Relaxed crystal structures

La3CuSnSe3 (Cc), relaxed in r2SCAN:
{"group": "Cc", "cell": {"a": 9.541, "b": 13.281, "c": 8.201, "beta": 126.58}, "sites": [["La", "4a", 0.9375, 0.192, 0.375], ["La", "4a", 0.2843, 0.0608, 0.1119], ["La", "4a", 0.7392, 0.8629, 0.2627], ["Cu", "4a", 0.1735, 0.4405, 0.8762], ["Sn", "4a", 0.0628, 0.5764, 0.0027], ["Se", "4a", -0.0169, -0.006, 0.1389], ["Se", "4a", 0.1008, 0.2555, 0.8582], ["Se", "4a", 0.3122, 0.1676, 0.4953]]}

Sc5Pt2Cu3Sn3Sb2 (C2), relaxed in r2SCAN:
{"group": "C2", "cell": {"a": 14.013, "b": 6.267, "c": 9.922, "beta": 135.02}, "sites": [["Sc", "2a", 0, 0.5, 0], ["Sc", "4c", 0.199, 0.5061, 0.7977], ["Sc", "4c", 0.3992, 0.5058, 0.6032], ["Cu", "2b", 0, 0.7575, 0.5], ["Cu", "4c", 0.201, 0.7542, 0.3019], ["Pt", "4c", 0.0999, 0.254, 0.9], ["Sn", "2a", 0, -0.0077, 0], ["Sn", "4c", 0.3974, 0.0103, 0.5956], ["Sb", "4c", 0.198, 0.006, 0.7919]]}

KBaCuSnSe4 (I222), relaxed in r2SCAN:
{"group": "I222", "cell": {"a": 7.826, "b": 7.982, "c": 6.922}, "sites": [["K", "2a", 0, 0, 0], ["Ba", "2c", 0, 0, 0.5], ["Cu", "2d", 0, 0.5, 0], ["Sn", "2b", 0.5, 0, 0], ["Se", "8k", 0.1661, 0.6696, 0.2486]]}

CuAlSn2As4 (I-4), relaxed in r2SCAN:
{"group": "I-4", "cell": {"a": 5.826, "c": 11.689}, "sites": [["Cu", "2a", 0, 0, 0], ["Sn", "2b", 0, 0, 0.5], ["Al", "2c", 0, 0.5, 0.25], ["Sn", "2d", 0, 0.5, 0.75], ["As", "8g", 0.2188, 0.2432, 0.121]]}

CuSnSi3As3 (Cm), relaxed in r2SCAN:
{"group": "Cm", "cell": {"a": 7.984, "b": 7.971, "c": 6.864, "beta": 125.06}, "sites": [["Cu", "2a", 0.992, 0, 0.5164], ["Si", "2a", 0.6557, 0, 0.2554], ["Si", "4b", 0.1245, 0.2351, 0.7232], ["Sn", "2a", 0.1259, 0, 0.2733], ["As", "2a", 0.5339, 0, 0.508], ["As", "4b", 1.0035, 0.2658, 0.981]]}

CuAl2SnSiAs5 (P1), relaxed in r2SCAN:
{"group": "P1", "cell": {"a": 6.95, "b": 6.942, "c": 5.684, "alpha": 65.84, "beta": 65.96, "gamma": 80.29}, "sites": [["Cu", "1a", 0, 0, 0], ["Sn", "1a", 0.4064, 0.2015, 0.1787], ["Al", "1a", 0.8102, 0.4149, 0.3852], ["Al", "1a", 0.1978, 0.6132, 0.5993], ["Si", "1a", 0.6106, 0.8096, 0.7749], ["As", "1a", 0.085, 0.3047, 0.0299], ["As", "1a", 0.5081, 0.5309, 0.2291], ["As", "1a", 0.9014, 0.7155, 0.442], ["As", "1a", 0.2994, 0.8987, 0.6757], ["As", "1a", 0.7314, 0.0924, 0.8137]]}

CuAl2SnSiAs5 (Cm), relaxed in r2SCAN:
{"group": "Cm", "cell": {"a": 20.839, "b": 4.017, "c": 5.69, "beta": 105.85}, "sites": [["Cu", "2a", 0, 0, 0.99], ["Al", "2a", 0.2097, 0, 0.2166], ["Si", "2a", 0.4076, 0, 0.4171], ["Sn", "2a", 0.5995, 0, 0.5975], ["Al", "2a", 0.8115, 0, 0.823], ["As", "2a", 0.4963, 0, 0.7734], ["As", "2a", 0.7103, 0, 0.9668], ["As", "2a", 0.91, 0, 0.1753], ["As", "2a", 0.1021, 0, 0.308], ["As", "2a", 0.3108, 0, 0.5684]]}

CuAl2Sn2As5 (C2), relaxed in r2SCAN:
{"group": "C2", "cell": {"a": 12.98, "b": 5.807, "c": 9.145, "beta": 134.95}, "sites": [["Cu", "2a", 0, 0, 0], ["Al", "4c", 0.2035, -0.0014, 0.8098], ["Sn", "4c", 0.4018, -0.019, 0.6061], ["As", "2b", 0, 0.7681, 0.5], ["As", "4c", 0.1096, 0.2249, 0.9212], ["As", "4c", 0.1879, 0.7488, 0.27]]}

CuAl2Sn2As5 (C2), relaxed in r2SCANh:
{"group": "C2", "cell": {"a": 12.965, "b": 5.791, "c": 9.129, "beta": 134.96}, "sites": [["Cu", "2a", 0, 0, 0], ["Al", "4c", 0.2034, -0.0013, 0.8095], ["Sn", "4c", 0.4018, -0.0191, 0.606], ["As", "2b", 0, 0.7662, 0.5], ["As", "4c", 0.1093, 0.2263, 0.9201], ["As", "4c", 0.1888, 0.748, 0.2723]]}

CuAl3SnAs4Se (P1), relaxed in r2SCANh:
{"group": "P1", "cell": {"a": 6.991, "b": 7.03, "c": 5.708, "alpha": 65.87, "beta": 65.96, "gamma": 80.46}, "sites": [["Cu", "1a", 0, 0, 0], ["Sn", "1a", 0.393, 0.1821, 0.1852], ["Al", "1a", 0.8137, 0.4073, 0.4014], ["Al", "1a", 0.1888, 0.6109, 0.6063], ["Al", "1a", 0.6141, 0.8125, 0.7655], ["As", "1a", 0.079, 0.3038, 0.0339], ["Se", "1a", 0.5048, 0.5152, 0.2457], ["As", "1a", 0.9081, 0.7083, 0.4339], ["As", "1a", 0.2911, 0.8924, 0.6762], ["As", "1a", 0.7259, 0.096, 0.8256]]}

MgCuSn2SiAs5 (P1), relaxed in r2SCAN:
{"group": "P1", "cell": {"a": 7.096, "b": 7.157, "c": 5.855, "alpha": 65.73, "beta": 65.63, "gamma": 80.55}, "sites": [["Cu", "1a", 0, 0, 0], ["Mg", "1a", 0.4138, 0.1938, 0.1928], ["Sn", "1a", 0.8135, 0.4027, 0.3957], ["Sn", "1a", 0.2054, 0.62, 0.6138], ["Si", "1a", 0.6081, 0.8121, 0.7924], ["As", "1a", 0.1055, 0.2798, 0.0398], ["As", "1a", 0.5077, 0.5249, 0.2169], ["As", "1a", 0.8941, 0.7353, 0.4415], ["As", "1a", 0.3118, 0.919, 0.6851], ["As", "1a", 0.7218, 0.0751, 0.8487]]}
